Relaxed structures: P21 HfZrO4(001) [ferroelectric hafnia (100)] on Fm-3m BaTe(100)

1 cell of HfZrO4(001) on 1 of BaTe(100), with [010] along [011]; the film is strained by −1.5% and −1.9% in the plane and +1.5% along its normal. The learned potential PET-MAD placed the film on the substrate, for up to three pairs of terminations. DFT then relaxed up to 6 Å on each side of the interface, with the rest of the substrate held and the rest of the film rigid, and the same atoms of each slab alone.

The interface (6 Ba, 8 Hf, 32 O, 6 Te and 8 Zr atoms), relaxed in r2SCAN+rVV10:
60
Lattice="4.9642 0 0 0 4.9642 0 0 0 56" pbc="T T F"
Te 0.005 0.005 7.596
Ba 2.488 2.485 7.675
Ba 0.006 0.006 11.076
Te 2.486 2.489 11.097
Te 0 0 14.598
Ba 2.482 2.482 14.598
Ba 0 0 18.108
Te 2.482 2.482 18.108
Ba 2.486 2.469 21.59
Te 0.004 4.951 21.63
Te 2.498 2.45 25.039
Ba 0.007 4.939 25.19
O 0.928 1.181 27.554
O 3.914 3.794 27.618
Hf 2.432 2.464 28.104
Hf 4.915 0.017 28.825
O 1.577 3.801 29.263
O 3.43 1.35 29.458
O 0.969 1.193 30.284
O 4.098 3.98 30.561
Zr 2.359 0.008 31.116
Zr 4.864 2.38 31.502
O 1.676 3.331 32.034
O 3.585 1.016 32.48
O 1.119 1.01 32.839
O 4.175 3.331 33.312
Hf 2.357 2.351 33.827
Hf 4.837 0.059 34.174
O 1.688 4.048 34.689
O 3.588 1.418 35.232
O 1.105 1.419 35.404
O 4.186 4.074 35.964
Zr 2.343 0.06 36.489
Zr 4.829 2.365 36.833
O 1.715 3.314 37.36
O 3.592 1.004 37.918
O 1.11 1.002 38.092
O 4.175 3.332 38.635
Hf 2.357 2.352 39.15
Hf 4.837 0.06 39.498
O 1.688 4.049 40.013
O 3.588 1.42 40.555
O 1.105 1.42 40.728
O 4.186 4.076 41.288
Zr 2.343 0.061 41.813
Zr 4.829 2.366 42.157
O 1.715 3.315 42.684
O 3.602 1.012 43.192
O 1.118 1.018 43.489
O 4.124 3.368 43.929
Hf 2.384 2.366 44.497
Hf 4.85 0.036 44.823
O 1.562 3.94 45.427
O 3.616 1.36 45.777
O 1.131 1.327 46.268
O 3.998 3.949 46.568
Zr 2.428 0.025 47.264
Zr 4.859 2.417 47.445
O 1.294 3.666 48.237
O 3.585 1.25 48.413

The strained slab of P21 HfZrO4(001) [ferroelectric hafnia (100)] alone (8 Hf, 32 O and 8 Zr atoms), relaxed in r2SCAN+rVV10:
48
Lattice="4.9642 0 0 0 4.9642 0 0 0 34.56" pbc="T T F"
O 1.111 1.217 6.869
O 3.791 3.652 7.072
Hf 2.384 2.4 7.804
Hf 4.934 0.012 8.015
O 1.514 3.897 8.698
O 3.621 1.329 8.959
O 1.146 1.324 9.483
O 4.108 3.977 9.858
Zr 2.385 0.018 10.453
Zr 4.885 2.364 10.766
O 1.701 3.318 11.34
O 3.629 1.012 11.806
O 1.15 0.989 12.091
O 4.205 3.325 12.595
Hf 2.387 2.345 13.11
Hf 4.868 0.053 13.457
O 1.718 4.041 13.972
O 3.619 1.412 14.515
O 1.135 1.413 14.687
O 4.216 4.068 15.247
Zr 2.374 0.054 15.772
Zr 4.859 2.359 16.116
O 1.746 3.308 16.643
O 3.623 0.998 17.201
O 1.14 0.996 17.375
O 4.205 3.326 17.918
Hf 2.387 2.346 18.433
Hf 4.868 0.054 18.781
O 1.718 4.043 19.296
O 3.619 1.413 19.838
O 1.135 1.414 20.011
O 4.216 4.069 20.571
Zr 2.374 0.055 21.096
Zr 4.859 2.36 21.44
O 1.746 3.309 21.967
O 3.632 1.006 22.475
O 1.149 1.012 22.772
O 4.154 3.362 23.212
Hf 2.414 2.36 23.78
Hf 4.881 0.03 24.106
O 1.593 3.934 24.71
O 3.646 1.354 25.06
O 1.161 1.321 25.551
O 4.029 3.943 25.851
Zr 2.459 0.019 26.547
Zr 4.889 2.41 26.728
O 1.324 3.66 27.52
O 3.615 1.244 27.696

The interface (6 Ba, 8 Hf, 32 O, 6 Te and 8 Zr atoms), relaxed in r2SCAN+rVV10:
60
Lattice="4.9642 0 0 0 4.9642 0 0 0 56" pbc="T T F"
Te 0.005 0.005 7.579
Ba 2.488 2.485 7.659
Ba 0.006 0.006 11.06
Te 2.486 2.489 11.08
Te 0 0 14.582
Ba 2.482 2.482 14.582
Ba 0 0 18.092
Te 2.482 2.482 18.092
Te 4.963 0.005 21.614
Ba 2.481 2.488 21.573
Te 2.485 2.495 25.021
Ba 4.963 0.013 25.173
O 0.927 3.788 27.54
O 3.954 1.209 27.613
Zr 2.425 2.499 28.122
Zr 4.925 4.955 28.832
O 1.624 1.127 29.308
O 3.41 3.656 29.465
O 0.97 3.738 30.308
O 4.097 1.012 30.58
Hf 2.408 4.903 31.104
Hf 4.938 2.535 31.553
O 1.701 1.544 32.065
O 3.627 3.903 32.456
O 1.168 3.891 32.864
O 4.245 1.605 33.336
Zr 2.402 2.555 33.861
Zr 4.887 4.861 34.205
O 1.774 0.845 34.732
O 3.651 3.5 35.29
O 1.169 3.497 35.464
O 4.233 0.863 36.007
Hf 2.416 4.847 36.522
Hf 4.896 2.555 36.87
O 1.747 1.58 37.384
O 3.647 3.915 37.927
O 1.164 3.915 38.099
O 4.245 1.607 38.66
Zr 2.402 2.556 39.185
Zr 4.887 4.862 39.529
O 1.774 0.846 40.055
O 3.651 3.501 40.613
O 1.169 3.498 40.788
O 4.233 0.864 41.33
Hf 2.416 4.848 41.846
Hf 4.896 2.556 42.193
O 1.747 1.581 42.708
O 3.661 3.911 43.21
O 1.176 3.896 43.496
O 4.202 1.579 43.96
Zr 2.428 2.541 44.537
Zr 4.894 4.883 44.848
O 1.64 0.938 45.455
O 3.652 3.578 45.822
O 1.169 3.58 46.342
O 4.027 1 46.611
Hf 2.476 4.895 47.29
Hf 4.898 2.504 47.499
O 1.333 1.256 48.247
O 3.621 3.687 48.438

The strained slab of P21 HfZrO4(001) [ferroelectric hafnia (100)] alone (8 Hf, 32 O and 8 Zr atoms), relaxed in r2SCAN+rVV10:
48
Lattice="4.9642 0 0 0 4.9642 0 0 0 34.56" pbc="T T F"
O 1.167 3.684 6.87
O 3.855 1.278 7.054
Zr 2.434 2.51 7.83
Zr 0.011 4.902 8.012
O 1.578 0.98 8.713
O 3.666 3.607 9.001
O 1.191 3.569 9.504
O 4.116 0.986 9.858
Hf 2.432 4.892 10.451
Hf 4.93 2.558 10.785
O 1.711 1.563 11.347
O 3.667 3.911 11.787
O 1.189 3.919 12.086
O 4.259 1.613 12.595
Zr 2.417 2.563 13.12
Zr 4.902 4.868 13.464
O 1.789 0.853 13.991
O 3.666 3.507 14.549
O 1.183 3.505 14.723
O 4.248 0.871 15.266
Hf 2.43 4.855 15.781
Hf 4.911 2.563 16.129
O 1.761 1.587 16.644
O 3.662 3.922 17.186
O 1.178 3.923 17.359
O 4.259 1.614 17.919
Zr 2.417 2.564 18.444
Zr 4.902 4.869 18.788
O 1.789 0.854 19.315
O 3.666 3.509 19.873
O 1.183 3.506 20.047
O 4.248 0.872 20.59
Hf 2.43 4.856 21.105
Hf 4.911 2.564 21.453
O 1.761 1.589 21.967
O 3.675 3.919 22.469
O 1.19 3.904 22.756
O 4.216 1.587 23.22
Zr 2.443 2.549 23.796
Zr 4.908 4.891 24.107
O 1.655 0.946 24.714
O 3.667 3.586 25.081
O 1.183 3.588 25.601
O 4.042 1.008 25.871
Hf 2.491 4.903 26.549
Hf 4.912 2.512 26.759
O 1.348 1.264 27.507
O 3.636 3.694 27.697
